Crystal record: BaBeSbH (P3m1)

BaBeSbH was modelled from CaBeSbH (P3m1; itself a constructed crystal) by replacing Ca by Ba.

r2SCAN: meta-GGA DFT (VASP), gave the structure
HSE06: hybrid DFT (VASP), at the r2SCAN geometry
PBEsol: plane-wave DFT (Quantum ESPRESSO), relaxed for itself
PET-OMAD-S: machine-learned potential, relaxed for itself

Computing times, on virtual CPUs of a shared Intel Xeon server
Method | k-points | One run
r2SCAN (VASP) | 10×10×8 | not given
r2SCAN (GPAW) | 10×10×8 | 2.7 min on 2 CPUs
PBEsol (Quantum ESPRESSO) | 10×10×8 | not given
LAK (VASP) | 10×10×8 | not given
TASK (VASP) | 10×10×8 | not given
HSE06 (VASP) | 10×10×8 | not given
DD-r2SCANH (VASP) | 6×6×4 | not given
PET-OMAD-S | n/a | under 1 s on 1 CPU
One run is the wall time to compute the 4-atom cell from scratch, at fixed geometry with those k-points, plus any analysis of its bands, orbitals and charges, which differs between methods. HSE06 (VASP) takes its exact exchange from every second k-point along each axis. One run of DD-r2SCANH (VASP) leaves out the run for its permittivity.

Spin-orbit coupling is left out of the properties listed below, though the crystal holds Sb.

Property | r2SCAN | HSE06 | PBEsol | PET-OMAD-S
Band gap (eV) | 1.65 | 1.89 | 1.36 | n/a
Formation energy (eV/atom) | −0.750 | n/a | −0.659 | −0.639
Volume per atom (Å³) | 21.47 | n/a | 20.49 | 20.49
Bulk modulus (GPa) | n/a | n/a | 51 | 47
Harmonic-mean electron mass (m_e) | 0.666 | n/a | 0.964 | n/a
Harmonic-mean hole mass (m_e) | 0.51 | n/a | 0.70 | n/a

In r2SCAN the gap is indirect; the valence edge is mainly Sb p; the conduction edge is mainly Be p and Ba d. In GPAW, r2SCAN gives a harmonic-mean hole mass of 0.60 m_e. Local-orbital PBEsol+D3(BJ) in the program GPAW disagrees on the harmonic-mean hole mass, giving 1.61 m_e.

At 0 K, r2SCAN finds no imaginary vibration at the zone centre.

data_BaBeSbH
_symmetry_space_group_name_H-M 'P3m1'
_symmetry_Int_Tables_number 156
_cell_length_a 4.372
_cell_length_b 4.372
_cell_length_c 5.188
_cell_angle_alpha 90
_cell_angle_beta 90
_cell_angle_gamma 120
loop_
_atom_site_label
_atom_site_fract_x
_atom_site_fract_y
_atom_site_fract_z
H1 0.3333 0.6667 0.107
Be1 0.3333 0.6667 0.3867
Ba1 0 0 0.9757
Sb1 0.6667 0.3333 0.4953

Ba has 3 H at 2.61 Å; Be has 1 H at 1.45 and 3 Sb at 2.59 Å.